Relaxed structures: In0.1875Al0.0625Ga0.75As/In0.125Al0.6875Ga0.1875As0.75Sb0.25 on GaAs(001)

Each layer is strained to the substrate's lattice, and an alloy is one quasirandom cell.

Bulk In0.125Al0.6875Ga0.1875As0.75Sb0.25, strained in its (001) plane (11 Al, 12 As, 3 Ga, 2 In and 4 Sb atoms), relaxed in r2SCAN+rVV10:
32
Lattice="7.9917 0 0 0 7.9917 0 0 0 12.0091" pbc="T T T"
Ga 4.014 0.045 0.695
In 4.033 3.978 0.725
Al 7.977 0.128 0.788
Al 7.96 3.863 0.815
As 2.022 0.164 2.139
As 5.974 0.063 2.227
As 1.928 3.835 2.233
As 6.069 3.935 2.322
In 1.975 6.021 3.593
Al 6.007 6.001 3.575
Al 2.01 1.979 3.805
Al 5.987 1.995 3.794
As 4.01 2.017 5.243
As 7.983 2.014 5.241
Sb 4.085 5.974 5.307
Sb 7.888 5.978 5.336
Ga 4.088 0.116 6.753
Al 7.876 0.125 6.76
Ga 4.007 3.878 6.838
Al 7.985 3.874 6.863
Sb 1.995 0.034 8.258
As 5.989 0.061 8.279
As 2.014 3.927 8.292
As 5.982 3.941 8.302
Al 2.085 5.897 9.743
Al 5.927 6.01 9.653
Al 6 1.989 9.772
Al 1.982 2.061 9.871
As 4.025 1.93 11.175
As 4.028 6.078 11.198
As 7.951 2.012 11.256
Sb 7.977 5.976 11.293

A superlattice of the two layers (17 Al, 42 As, 22 Ga, 9 In and 6 Sb atoms), relaxed in r2SCAN:
96
Lattice="7.9917 0 0 0 7.9917 0 0 0 35.4482" pbc="T T T"
Ga 0.022 3.843 0.725
Ga 3.993 3.871 0.698
In 0.032 0.13 0.803
Ga 3.985 0.118 0.769
As 5.985 3.831 2.099
As 5.898 0.146 2.247
As 2.029 3.94 2.17
As 2.111 0.028 2.326
Ga 2.051 5.941 3.633
In 5.969 5.944 3.602
Ga 2.042 2.03 3.709
Ga 5.949 2.037 3.728
As 0.003 2.091 5.059
As 0.099 5.888 5.078
As 3.991 2.014 5.188
As 3.925 5.981 5.196
Ga 3.982 0.001 6.607
Al 0.019 3.987 6.579
Ga 3.985 3.997 6.597
In 0.015 7.99 6.584
As 2.012 3.988 8.008
As 5.985 4 7.987
As 2.088 7.991 8.128
As 5.905 7.983 8.107
Ga 2.039 2.035 9.461
Ga 5.95 2.037 9.462
Ga 2.039 5.948 9.469
Ga 5.951 5.95 9.47
As 0.01 2.1 10.792
As 0.002 5.887 10.808
As 3.98 2.021 10.935
As 3.992 5.968 10.948
In 0.022 0.004 12.281
Ga 3.974 0.004 12.34
Ga 0.021 3.986 12.327
Ga 3.979 3.989 12.385
As 6.011 3.931 13.73
As 5.923 0.064 13.764
As 1.987 4.009 13.824
As 2.063 7.978 13.856
Ga 1.993 1.994 15.233
Ga 5.997 1.997 15.196
Ga 1.996 6 15.29
In 6.01 5.992 15.303
As 4.013 1.943 16.596
As 7.972 1.992 16.648
As 0.106 5.998 16.847
As 3.902 6.081 16.788
Al -0.001 0.069 18.168
Ga 3.995 0.086 18.169
Al 0.009 3.93 18.152
In 3.981 3.942 18.215
As 5.997 0.061 19.625
As 1.992 0.196 19.575
As 1.876 3.834 19.683
As 6.107 3.947 19.679
In 1.964 6.04 21.001
Al 6.009 5.995 20.962
Al 1.977 1.986 21.242
Al 6.015 2.011 21.168
As 4.021 2.025 22.612
As 7.964 2.022 22.665
Sb 4.086 5.975 22.691
Sb 7.876 5.983 22.737
Ga 4.091 0.124 24.128
Al 7.867 0.125 24.159
Ga 4.006 3.879 24.217
Al 7.979 3.885 24.265
Sb 1.995 0.038 25.638
As 5.981 0.065 25.664
As 2.015 3.929 25.674
As 5.974 3.945 25.687
Al 5.925 6.014 27.025
Al 5.998 1.992 27.148
Al 2.083 5.899 27.119
Al 1.978 2.065 27.251
As 4.026 1.929 28.543
As 7.944 2.022 28.635
As 4.03 6.085 28.558
Sb 7.969 5.973 28.663
Ga 4.017 0.044 30.066
In 4.055 3.987 30.08
Al 7.973 0.127 30.156
Al 7.942 3.87 30.21
As 2.023 0.152 31.491
As 5.976 0.062 31.597
As 1.949 3.845 31.566
As 6.049 3.94 31.729
In 1.987 6.011 32.946
Al 5.984 6.022 32.97
Al 2.032 1.986 33.118
Al 5.971 1.974 33.181
As 0.034 2.042 34.52
As 3.972 1.971 34.62
Sb 7.903 5.929 34.679
Sb 4.063 6.015 34.708
